Relaxed structures: amorphous SiO2/HfO2 with an oxide layer of 75% P and 25% Mg

Each slab has the added oxide between SiO2 below and HfO2 above. Learned potentials melted, quenched and relaxed it. DFT then relaxed only its middle, for up to 12 steps.

A slab (Hf24Mg2O113P6Si24), relaxed in r2SCAN:
169
Lattice="10.5 0 0 0 10.5 0 0 0 30" pbc="T T F"
O 0.666 5.363 5.317
O 9.705 2.914 5.399
O 2.442 7.147 5.687
O 10.183 0.298 5.826
O 4.953 0.424 5.758
O 7.594 1.298 5.837
O 0.193 8.203 5.923
O 2.316 9.972 5.924
Si 10.303 4.247 6.133
Si 0.956 6.766 6.14
Si 9.18 1.547 6.176
O 4.221 5.457 6.165
O 5.508 2.968 6.293
Si 6.073 1.426 6.44
O 6.653 5.391 6.43
O 4.506 8.368 6.385
Si 0.749 9.684 6.389
Si 3.874 9.891 6.46
O 9.153 5.271 6.591
Si 3.725 6.947 6.623
Si 5.353 4.503 6.81
Si 7.882 5.614 7.436
O 0.578 3.699 7.454
O 0.909 6.389 7.74
O 9.308 1.839 7.774
O 6.154 0.969 8.005
O 0.769 9.697 8.022
O 3.804 10.355 8.024
O 7.91 7.113 8.086
O 3.369 6.848 8.219
O 5.13 4.514 8.431
Si 10.492 2.656 8.549
O 7.689 4.542 8.657
O 1.204 1.643 8.927
Si 2.011 6.292 8.925
Si 4.909 0.551 8.974
Si 0.978 0.088 9.419
Si 6.316 4.685 9.514
O 2.226 4.845 9.648
O 4.349 1.865 9.709
Si 7.69 7.083 9.719
O 9.902 3.341 9.876
O 5.395 9.92 9.987
O 6.347 6.21 10.081
O 1.533 7.3 10.116
O 10.055 10.474 10.197
O 7.571 8.537 10.343
O 8.943 6.375 10.443
O 6.23 3.556 10.636
O 2.044 10.315 10.667
O 7.641 0.548 10.875
Si 6.693 9.735 10.904
Si 4.931 2.659 10.993
Si 2.453 4.452 11.226
Si 9.155 0.458 11.437
Si 10.167 3.325 11.471
O 3.81 3.669 11.528
O 1.251 3.501 11.724
Si 1.548 7.133 11.732
O 5.386 1.565 12.046
O 2.512 5.855 12.044
Si 9.212 6.11 12.021
O 9.663 1.897 12.055
O 9.376 4.507 12.212
O 0.083 6.887 12.344
Si 2.213 10.032 12.305
O 6.09 9.499 12.391
O 2.158 8.413 12.472
O 9.151 10.018 12.748
O 3.672 10.417 12.9
Si 5.224 0.261 12.957
O 8.02 6.621 12.973
O 1.168 0.251 13.308
O 6.552 3.086 13.793
O 5.075 5.857 14.145
Hf 9.947 0.353 14.348
O 6.013 0.644 14.339
O 1.476 5.62 14.548
Hf 6.843 6.712 14.507
O 8.348 1.557 14.737
P 6.865 1.916 14.734
Mg 3.269 6.482 14.83
O 3.701 3.033 14.941
O 0.87 3.096 15.056
Hf 5.358 4.061 15.217
O 6.667 8.619 15.278
O 3.576 8.345 15.386
P 0.958 4.58 15.517
O 9.025 9.499 15.457
O 7.174 5.126 15.62
O 3.374 0.346 15.791
Hf 2.479 2.169 16.149
O 6.332 2.369 16.081
O 0.679 0.193 16.245
O 10.142 4.984 16.19
O 8.347 7.236 16.207
P 7.925 8.717 16.169
P 3.636 9.468 16.386
O 2.116 4.511 16.578
O 4.684 5.373 16.675
Hf 8.465 5.319 17.269
O 2.374 9.224 17.407
O 4.74 9.446 17.413
P 0.901 9.832 17.509
O 7.653 9.293 17.556
O 3.493 2.525 17.807
O 0.089 8.573 17.758
O 7.894 3.609 17.944
O 0.784 2.818 18.01
P 4.831 5.822 18.145
O 4.039 7.105 18.29
O 6.328 5.994 18.474
Hf 2.137 4.254 18.604
O 0.893 0.194 18.747
O 9.038 6.321 18.902
O 4.101 4.79 19.008
O 1.173 5.817 19.141
O 6.205 0.982 19.27
O 8.867 0.924 19.424
Hf 3.928 8.844 19.363
Hf 7.512 9.956 19.44
O 3.56 0.235 19.536
Hf 4.258 1.995 19.61
Hf 7.54 2.593 19.554
Hf 0.245 7.449 19.585
Hf 0.251 1.906 19.662
Mg 7.423 6.93 19.865
O 2.08 8.405 20.102
O 5.915 8.658 20.066
O 2.222 2.942 20.168
O 5.782 3.295 20.214
O 9.355 3.293 20.215
O 8.98 8.601 20.152
O 0.464 1.995 21.807
O 3.967 1.992 21.802
O 7.465 1.996 21.802
O 0.473 7.245 21.789
O 3.967 7.244 21.8
O 7.466 7.246 21.793
O 0.472 4.52 21.991
O 3.97 4.52 21.992
O 7.47 4.523 21.99
O 0.47 9.775 21.986
O 3.971 9.771 21.999
O 7.468 9.773 21.993
Hf 2.22 3.404 22.286
Hf 5.72 3.406 22.281
Hf 9.219 3.408 22.287
Hf 2.219 8.657 22.278
Hf 5.72 8.658 22.283
Hf 9.219 8.661 22.272
Hf 0.469 0.74 23.387
Hf 3.97 0.743 23.388
Hf 7.47 0.744 23.386
Hf 0.472 5.997 23.375
Hf 3.971 5.991 23.383
Hf 7.471 5.996 23.378
O 9.221 7.291 23.743
O 2.219 2.037 23.762
O 5.717 2.037 23.757
O 9.213 2.04 23.764
O 2.222 4.846 23.808
O 5.721 4.844 23.806
O 9.221 4.851 23.805
O 2.214 7.289 23.753
O 5.723 7.286 23.755
O 2.216 10.094 23.806
O 5.722 10.095 23.814
O 9.222 10.096 23.803

A slab (Hf24Mg2O113P6Si24), relaxed in r2SCAN:
169
Lattice="10.5 0 0 0 10.5 0 0 0 30" pbc="T T F"
O 9.567 7.525 5.241
O 6.724 8.22 5.22
O 1.742 6.793 5.697
O 4.538 7.1 5.741
Si 8.147 7.855 6.009
Si 0.199 6.823 6.22
Si 5.357 8.448 6.158
O 7.968 3.675 6.39
O 10.166 5.298 6.469
Si 3.17 6.574 6.469
O 4.016 9.436 6.5
O 6.979 1.038 6.682
O 5.403 3.307 6.67
O 3.407 5.007 6.721
O 8.493 9.266 6.791
O 7.877 6.436 6.854
Si 6.842 2.643 7.018
Si 8.683 5.002 7.075
O 6.141 8.973 7.515
Si 7.304 10.127 7.503
Si 4.506 4.257 7.636
O 0.11 7.643 7.621
O 3.148 7.397 7.874
Si 3.329 9.028 7.949
O 1.824 9.548 8.198
O 5.345 5.358 8.55
O 6.963 2.756 8.628
O 3.683 3.305 8.648
O 8.854 4.557 8.649
Si 0.592 8.653 8.785
O 7.638 0.006 9.029
O 1.489 1.379 9.306
O 9.391 1.949 9.275
O 4.172 9.455 9.264
O 10.077 9.801 9.269
Si 8.338 3.19 9.373
Si 9.055 0.426 9.7
Si 5.29 5.786 10.145
O 0.951 7.754 10.075
Si 3.366 3.574 10.222
O 1.953 4.363 10.486
O 4.496 7.169 10.473
Si 1.98 1.272 10.727
Si 4.555 8.786 10.689
O 4.527 4.526 10.847
O 6.762 5.986 10.766
O 7.971 3.364 10.927
O 3.259 2.186 11.124
O 9.164 6.878 11.129
O 9.086 0.327 11.325
O 6.011 9.229 11.287
Si 0.155 7.42 11.437
O 3.469 9.366 11.786
O 10.325 3.833 11.942
Si 1.19 4.668 11.877
Si 7.824 6.401 11.916
O 1.18 0.63 11.957
O 0.979 6.235 12.174
Si 8.748 3.667 12.306
O 0.047 8.764 12.324
Si 10.278 10.349 12.315
O 8.178 5.094 12.832
Si 6.487 8.988 12.85
O 7.323 7.605 12.864
O 2.146 4.08 13.06
O 8.63 2.435 13.324
Si 3.717 9.601 13.412
O 7.368 10.237 13.41
O 4.308 0.699 13.585
O 5.109 8.803 13.693
O 9.833 0.31 13.818
Si 8.19 1.016 14.008
O 4.144 3.123 13.976
O 6.42 1.981 14.122
P 4.967 1.836 14.333
P 2.559 3.293 14.316
O 2.42 9.509 14.273
O 1.902 1.958 14.473
Mg 1.121 0.187 15.026
O 2.4 4.163 15.522
O 8.25 1.038 15.676
O 4.664 1.82 15.892
O 8.811 7.366 16.135
O 5.151 7.936 16.326
O 10.025 2.589 16.439
Mg 0.843 3.935 16.588
O 10.377 0.133 16.744
P 9.354 1.295 16.732
O 7.445 5.32 16.998
O 10.023 5.296 17.027
P 8.713 6.184 16.976
O 3.615 10.411 17.032
O 6.194 0.26 17.132
P 4.802 0.839 17.113
O 3.884 5.851 17.236
P 4.605 7.199 17.451
O 8.731 1.23 18.2
O 4.604 1.672 18.401
O 1.507 3.799 18.521
O 3.673 7.948 18.479
O 8.756 6.496 18.634
O 5.734 6.864 18.601
O 1.444 9.026 18.711
O 8.637 9.155 18.743
O 1.535 1.032 18.824
O 8.589 3.921 18.916
O 5.057 4.189 18.92
O 1.466 6.261 18.886
Hf 3.148 5.076 18.981
Hf 6.857 5.058 19.038
Hf 6.969 10.209 19.003
Hf 10.385 10.198 19.024
Hf 3.117 10.154 19.079
Hf 10.336 5.02 19.169
O 5.096 9.747 19.349
Hf 1.58 2.393 20.258
Hf 8.576 2.498 20.307
Hf 4.983 2.598 20.266
Hf 1.571 7.683 20.283
Hf 8.594 7.725 20.308
Hf 4.99 7.91 20.311
O 6.965 1.062 20.461
O 3.212 3.594 20.478
O 10.164 1.003 20.631
O 6.79 3.522 20.568
O 10.405 3.536 20.585
O 3.438 6.283 20.638
O 6.902 8.787 20.552
O 10.336 8.812 20.582
O 3.353 1.073 20.696
O 6.979 6.228 20.707
O 3.167 8.877 20.734
O 10.239 6.273 20.764
O 1.57 2.151 22.383
O 5.082 2.152 22.38
O 8.575 2.158 22.38
O 1.579 7.401 22.375
O 5.074 7.403 22.377
O 8.574 7.406 22.375
O 1.576 4.871 22.571
O 5.075 4.873 22.567
O 8.575 4.878 22.575
O 1.573 10.123 22.572
O 5.075 10.125 22.577
O 8.574 10.128 22.571
Hf 3.324 0.738 22.863
Hf 6.825 0.744 22.865
Hf 10.324 0.743 22.864
Hf 3.325 5.989 22.858
Hf 6.824 5.992 22.858
Hf 10.326 5.99 22.858
Hf 1.574 3.404 23.966
Hf 5.076 3.406 23.962
Hf 8.575 3.405 23.966
Hf 1.573 8.651 23.961
Hf 5.074 8.652 23.964
Hf 8.573 8.656 23.959
O 3.327 2.109 24.332
O 6.829 2.111 24.34
O 10.322 2.11 24.341
O 3.325 7.357 24.333
O 6.824 7.36 24.332
O 10.327 7.359 24.329
O 3.326 4.551 24.388
O 6.822 4.554 24.387
O 10.326 4.553 24.389
O 3.321 9.799 24.391
O 6.825 9.802 24.39
O 10.323 9.801 24.388

A slab (Hf24Mg2O113P6Si24), relaxed in r2SCAN:
169
Lattice="10.5 0 0 0 10.5 0 0 0 30" pbc="T T F"
O 8.241 4.316 5.272
O 5.349 4.508 5.404
O 0.232 5.026 5.391
O 10.277 2.437 5.794
O 2.716 5.594 5.805
O 0.695 7.567 5.862
Si 9.689 3.949 5.978
O 0.072 10.287 6.04
Si 6.854 4.629 6.087
O 8.18 1.117 6.234
Si 1.188 6.043 6.209
O 2.595 9.152 6.221
Si 3.985 4.705 6.33
O 5.634 1.477 6.454
Si 0.996 9.025 6.528
Si 9.772 1.103 6.592
O 3.477 3.138 6.569
O 6.851 6.189 6.596
O 5.046 8.304 7.033
Si 7.044 1.832 7.149
O 6.988 3.467 7.238
Si 4.295 1.884 7.266
Si 3.743 9.258 7.37
Si 5.669 6.847 7.536
O 3.729 0.395 7.583
O 9.613 4.097 7.605
O 4.532 5.652 7.581
O 0.929 5.877 7.82
O 0.747 9.041 8.139
O 9.845 1.242 8.243
O 7.288 1.22 8.645
Si 10.188 5.199 8.643
O 4.702 2.615 8.65
O 3.22 8.6 8.763
O 8.946 6.193 8.928
O 6.398 7.083 8.961
Si 8.697 0.748 9.27
Si 1.762 8.954 9.422
O 8.492 9.643 9.499
O 2.525 3.652 9.676
Si 7.631 6.44 9.791
Si 3.937 2.958 10.042
O 0.188 4.668 10.061
O 1.804 10.424 10.089
O 7.17 5.029 10.39
O 9.134 1.354 10.711
O 1.368 7.975 10.667
Si 1.605 4.377 10.809
O 3.426 1.724 10.959
O 4.915 3.817 10.974
O 8.069 7.465 10.981
Si 8.354 9.027 10.996
O 2.48 5.735 11.052
Si 2.273 0.715 11.414
Si 6.026 4.86 11.523
Si 1.959 7.001 11.842
O 9.72 9.489 11.762
O 7.121 9.75 11.824
Si 9.83 0.612 11.992
O 5.445 6.216 12.043
O 0.861 1.053 12.191
O 1.331 3.723 12.217
O 3.129 10.368 12.497
O 3.231 7.756 12.599
O 6.139 1.576 12.691
O 6.823 4.103 12.753
Si 7.19 0.381 12.971
O 0.985 6.553 13.102
O 8.736 0.855 13.197
Si 3.013 9.126 13.458
Si 6.168 2.933 13.593
Mg 5.314 7.232 13.557
Mg 0.621 4.435 13.803
O 1.721 9.034 14.344
O 4.475 9.027 14.305
O 4.855 3.41 14.387
O 6.632 10.185 14.367
O 7.224 2.483 14.774
O 10.484 2.843 14.793
O 6.829 7.27 14.762
O 9.334 7.805 14.911
Hf 0.893 7.329 15.049
P 5.294 10.107 15.149
O 4.513 0.885 15.184
O 2.288 2.36 15.617
O 2.925 6.748 15.591
P 8.044 7.344 15.644
O 0.361 5.432 15.686
P 0.77 2.167 15.875
O 0.458 0.69 16.081
Hf 4.127 2.808 16.099
P 7.526 2.193 16.244
O 8.175 0.845 16.366
O 8.274 6.006 16.364
O 5.553 9.582 16.513
O 8.266 3.381 16.76
O 3.828 4.706 16.766
O 0.65 8.422 16.795
O 7.863 8.442 16.759
P 3.435 6.202 16.943
O 6.144 2.136 17.023
Hf 9.586 9.879 16.965
O 0.534 2.934 17.24
Hf 9.675 4.772 17.209
O 4.667 6.984 17.445
O 2.285 6.334 17.956
O 3.949 2.11 18.19
Hf 6.026 8.378 18.211
O 9.743 0.697 18.502
Hf 0.772 7.598 18.642
O 9.887 6.122 18.723
O 9.685 8.892 18.705
Hf 5.803 1.028 18.875
O 4.664 9.823 18.924
O 7.212 10.062 18.929
O 9.363 3.497 19.011
O 2.072 0.761 19.303
Hf 0.268 2.17 19.287
O 7.149 7.39 19.369
P 3.072 1.93 19.47
O 2.19 3.12 19.757
O 1.835 8.502 19.975
O 6.942 1.856 20.163
Hf 8.86 10.079 20.168
O 4.159 1.407 20.477
O 7.086 4.985 20.511
Hf 8.501 6.47 20.518
Hf 3.333 9.596 20.515
Hf 8.138 3.422 20.651
O 9.784 1.377 20.901
O 9.439 8.32 21.005
O 4.609 8.354 21.047
O 9.636 4.855 21.08
O 3.244 3.109 22.629
O 8.493 3.103 22.629
O 3.243 6.604 22.628
O 8.492 6.607 22.628
O 3.242 10.103 22.627
O 8.492 10.105 22.63
O 0.523 3.104 22.825
O 5.771 3.104 22.826
O 0.521 6.6 22.825
O 5.771 6.606 22.824
O 0.519 10.103 22.825
O 5.772 10.105 22.825
Hf 4.66 1.354 23.109
Hf 9.908 1.354 23.111
Hf 4.658 4.855 23.112
Hf 9.908 4.852 23.112
Hf 4.658 8.355 23.111
Hf 9.907 8.351 23.111
Hf 1.996 3.103 24.215
Hf 7.245 3.104 24.215
Hf 1.995 6.601 24.215
Hf 7.244 6.604 24.214
Hf 1.994 10.102 24.212
Hf 7.246 10.104 24.216
O 0.85 1.354 24.638
O 3.292 1.355 24.58
O 6.1 1.354 24.64
O 8.542 1.357 24.587
O 0.848 4.852 24.641
O 3.291 4.857 24.587
O 6.098 4.856 24.639
O 8.539 4.855 24.584
O 0.851 8.352 24.635
O 3.292 8.354 24.585
O 6.101 8.357 24.638
O 8.543 8.354 24.587

A slab (Hf24Mg2O113P6Si24), relaxed in r2SCAN:
169
Lattice="10.5 0 0 0 10.5 0 0 0 30" pbc="T T F"
O 6.974 1.133 5.275
O 1.548 0.157 5.499
O 4.211 0.313 5.456
O 9.504 0.503 5.465
O 8.792 3.213 5.465
Si 8.408 1.641 5.864
O 10.424 8.464 5.993
Si 5.689 0.572 6.126
O 9.564 5.928 6.113
Si 2.854 0.858 6.171
O 3.076 2.492 6.247
Si 0.152 10.073 6.159
Si 8.686 4.574 6.41
O 7.142 5.053 6.392
O 6.045 9.573 6.62
Si 9.586 7.378 6.89
O 4.683 4.481 7.009
O 8.088 7.968 6.989
O 5.433 1.809 7.162
Si 4.251 2.934 7.308
O 8.391 1.663 7.499
Si 5.97 5.375 7.456
O 5.741 6.997 7.535
Si 6.633 8.383 7.533
O 2.651 0.529 7.782
O 0.504 2.255 7.837
O 0.215 10.229 7.794
O 9.149 4.119 7.904
Si 9.465 2.589 8.3
Si 1.196 0.878 8.416
O 10.138 7.206 8.424
O 3.826 2.789 8.848
O 6.43 4.784 8.891
O 6.766 9.087 8.975
O 3.229 6.822 9.359
O 9.283 2.34 9.9
O 1.274 0.841 9.975
Si 10.191 7.426 9.998
Si 3.606 3.275 10.38
O 2.459 4.437 10.439
Si 6.192 9.459 10.425
Si 6.062 5.044 10.457
Si 2.354 6.04 10.54
O 5.608 6.596 10.547
Si 4.227 7.41 10.544
O 10.499 8.913 10.546
O 4.63 8.977 10.512
O 0.841 6.485 10.609
O 8.798 6.898 10.629
O 6.627 0.523 10.73
O 4.969 3.95 10.927
O 9.775 4.523 11.196
O 3.11 2.038 11.337
Si 9.641 2.937 11.376
Si 1.644 1.338 11.451
O 7.266 4.957 11.515
Si 8.714 5.639 11.636
O 3.239 6.808 11.722
O 7 8.958 11.793
O 0.573 2.436 11.912
O 9.128 0.062 12.012
Si 10.448 9.614 12.009
Si 7.501 0.014 12.053
O 1.305 10.485 12.309
O 8.537 2.666 12.518
O 9.094 6.118 13.136
O 10.28 8.514 13.181
O 6.995 0.8 13.361
Si 7.676 2.221 13.815
Si 10.039 7.132 13.948
O 0.998 6.524 14.295
O 6.775 3.292 14.481
O 2.838 4.892 14.705
O 5.402 6.584 14.942
O 8.833 1.658 14.963
P 2.137 6.04 15.247
Mg 6.073 4.777 15.422
O 3.054 7.395 15.375
O 9.3 7.398 15.354
P 4.583 7.502 15.767
O 4.943 8.994 15.772
P 8.571 0.884 16.247
O 7.198 0.266 16.252
O 7.692 5.63 16.302
O 9.65 10.193 16.283
P 8.43 6.905 16.547
O 4.567 4.139 16.615
O 1.549 5.95 16.683
O 7.501 8.11 16.802
O 0.964 8.654 17.058
O 2.251 2.979 17.215
P 3.771 3.126 17.34
O 4.717 7.161 17.305
O 4.469 1.74 17.425
Hf 6.126 9.448 17.414
O 8.853 1.711 17.482
P 0.154 9.844 17.47
O 0.965 0.591 17.731
O 9.393 6.815 17.758
Hf 1.275 7.011 18.37
O 9.801 9.419 18.715
O 6.768 0.495 18.907
O 3.841 3.468 18.941
O 4.646 9.705 18.861
Hf 1.271 2.233 18.955
O 10.045 3.473 19.037
O 6.579 8.17 19.174
O 2.645 8.333 19.203
O 6.656 3.026 19.298
O 2.85 5.934 19.261
Hf 4.49 7.398 19.285
Hf 4.994 1.687 19.439
Mg 8.444 7.351 19.43
Hf 8.417 1.934 19.489
O 2.811 1.189 19.828
O 0.226 6.416 19.955
O 10.421 1.205 20.06
O 8.17 5.642 20.28
O 5.124 5.755 20.396
Hf 3.347 4.558 20.592
Hf 10.003 4.692 20.584
Hf 6.555 9.712 20.606
Hf 3.187 9.836 20.559
Hf 6.651 4.468 20.696
O 1.484 3.652 20.813
Hf 9.976 9.9 20.757
O 8.19 0.516 20.911
O 5.021 0.499 21.045
O 4.748 8.429 21.136
O 8.433 8.511 21.088
O 4.861 3.239 21.17
O 8.428 3.271 21.171
O 1.317 9.138 21.165
O 3.116 4.505 22.789
O 6.627 4.503 22.792
O 10.124 4.505 22.792
O 3.119 9.752 22.784
O 6.628 9.752 22.786
O 10.122 9.753 22.785
O 3.118 1.976 22.984
O 6.624 1.975 22.982
O 10.12 1.976 22.987
O 3.122 7.224 22.985
O 6.62 7.223 22.981
O 10.119 7.224 22.985
Hf 1.369 3.091 23.276
Hf 4.871 3.089 23.268
Hf 8.372 3.093 23.274
Hf 1.369 8.339 23.267
Hf 4.872 8.339 23.269
Hf 8.371 8.341 23.267
Hf 3.119 0.5 24.371
Hf 6.622 0.504 24.371
Hf 10.12 0.501 24.372
Hf 3.119 5.753 24.376
Hf 6.62 5.755 24.375
Hf 10.12 5.754 24.378
O 4.867 4.458 24.74
O 1.373 9.704 24.741
O 4.872 9.707 24.74
O 8.374 9.707 24.742
O 1.369 1.647 24.802
O 4.871 1.648 24.794
O 8.37 1.65 24.801
O 1.372 4.457 24.752
O 8.375 4.458 24.751
O 1.369 6.9 24.799
O 4.872 6.901 24.802
O 8.366 6.902 24.799

A slab (Hf24Mg2O113P6Si24), relaxed in r2SCAN:
169
Lattice="10.5 0 0 0 10.5 0 0 0 30" pbc="T T F"
O 3.003 5.303 5.292
O 2.218 7.992 5.325
O 0.328 6.162 5.525
O 0.389 10.054 5.562
O 3.948 2.685 5.846
Si 1.937 6.441 5.83
O 3.007 0.001 5.855
O 8.006 0.011 5.983
Si 4.059 4.326 6.138
O 5.602 4.932 6.072
O 9.13 8.247 6.051
Si 1.809 9.397 6.087
O 8.254 5.712 6.29
Si 9.46 9.825 6.346
Si 9.542 6.713 6.403
Si 3.913 1.186 6.564
O 5.473 0.71 6.72
Si 6.841 5.403 7.069
Si 6.946 0.243 7.226
O 2.064 6.485 7.455
O 3.537 4.511 7.619
O 1.465 8.93 7.65
O 9.767 10.467 7.836
O 6.519 6.773 7.893
O 10.076 6.903 7.93
O 3.166 1.264 8.01
O 7.048 4.171 8.125
O 6.835 9.361 8.096
O 7.665 1.368 8.178
Si 1.074 7.456 8.29
Si 9.141 1.09 8.852
Si 6.793 7.977 8.952
O 10.055 2.446 9.088
Si 3.587 4.792 9.223
Si 3.144 0.925 9.574
Si 6.57 3.924 9.63
O 4.98 4.126 9.636
O 2.174 4.185 9.735
O 1.379 7.55 9.824
O 3.608 9.886 9.803
O 1.648 1.15 10.031
O 8.041 7.845 9.962
O 5.528 8.119 9.975
O 8.616 0.316 10.158
O 6.696 2.467 10.303
O 3.713 6.066 10.345
O 4.086 1.835 10.527
O 7.381 4.986 10.537
Si 0.393 1.951 10.587
Si 4.846 9.373 10.696
O 5.874 0.077 11.012
Si 5.57 1.673 11.168
Si 1.737 4.365 11.311
Si 0.958 7.319 11.342
O 0.646 3.232 11.508
Si 8.426 7.954 11.547
O 9.996 7.773 11.611
O 10.352 0.878 11.712
O 1.086 5.778 11.694
Si 8.806 0.368 11.763
Si 4.026 5.611 11.913
Si 7.125 5.299 12.115
O 3.108 4.3 12.184
O 1.883 8.353 12.207
O 4.31 8.936 12.179
O 8.256 9.413 12.238
O 5.532 5.388 12.295
O 7.728 6.771 12.401
O 8.069 1.469 12.639
O 5.657 2.231 12.681
O 7.596 4.066 13.013
O 3.56 6.749 13.014
P 3.202 8.242 13.004
Si 7.127 2.551 13.383
O 10.193 4.195 14.341
O 3.084 8.858 14.339
O 7.158 2.31 14.95
O 1.233 6.208 15.002
O 10.396 8.861 15.333
P 0.43 4.925 15.377
Mg 2.525 10.166 15.637
O 0.796 0.579 15.965
O 3.574 1.163 15.967
O 1.367 3.897 16.197
P 10.173 10.048 16.28
O 8.916 0.404 16.53
O 4.211 3.54 16.464
O 6.848 4.665 16.486
O 10.083 5.634 16.554
Hf 0.893 7.351 16.752
Mg 0.35 2.292 16.937
Hf 7.481 2.589 16.864
P 4.222 2.08 16.951
O 2.479 8.886 17.164
O 5.634 1.556 17.308
O 9.222 3.331 17.357
O 2.422 6.241 17.407
Hf 2.763 4.407 17.727
O 10.371 9.301 17.65
P 6.571 5.116 17.915
O 5.194 5.662 18.226
O 3.452 2.252 18.315
O 7.694 6.037 18.504
O 6.801 3.71 18.598
Hf 9.665 5.017 18.604
O 0.159 6.838 18.594
P 3.057 9.033 18.605
O 7.576 9.162 18.592
O 4.016 10.224 18.627
O 0.255 1.32 18.672
O 7.632 1.317 18.804
O 0.957 3.984 18.853
Hf 9.234 0.001 19.022
O 3.968 7.855 18.951
Hf 6.022 10.367 19.131
O 1.883 9.114 19.58
O 3.421 4.448 19.699
Hf 4.177 6.277 20.124
O 9.188 3.774 20.154
Hf 0.449 2.482 20.265
Hf 7.592 7.825 20.277
Hf 4.126 2.682 20.4
Hf 7.401 2.783 20.41
Hf 0.536 7.703 20.388
O 9.454 9.033 20.369
O 5.723 1.306 20.581
O 6.168 9.19 20.632
O 9.313 1.253 20.807
O 2.303 1.781 20.81
O 6.013 6.538 20.796
O 9.337 6.499 20.759
O 2.256 6.589 20.816
O 5.753 3.783 20.874
O 0.583 7.737 22.449
O 0.574 2.491 22.465
O 4.076 2.488 22.468
O 7.573 2.489 22.464
O 4.076 7.736 22.451
O 7.58 7.74 22.45
O 0.578 5.209 22.649
O 7.578 5.21 22.643
O 4.079 5.207 22.651
O 0.579 10.463 22.653
O 4.077 10.461 22.655
O 7.576 10.463 22.659
Hf 2.328 1.077 22.947
Hf 9.328 1.078 22.948
Hf 2.329 6.324 22.931
Hf 5.828 6.326 22.93
Hf 9.328 6.327 22.929
Hf 5.827 1.078 22.951
Hf 0.576 3.743 24.047
Hf 4.078 3.742 24.049
Hf 7.577 3.745 24.044
Hf 0.579 8.986 24.037
Hf 4.077 8.985 24.039
Hf 7.578 8.987 24.041
O 2.323 2.444 24.422
O 5.829 2.447 24.425
O 9.325 2.449 24.42
O 2.327 7.688 24.407
O 5.831 7.693 24.402
O 9.33 7.694 24.402
O 2.328 4.886 24.465
O 5.829 4.891 24.465
O 9.325 4.893 24.463
O 2.328 10.13 24.469
O 5.824 10.134 24.474
O 9.331 10.135 24.469
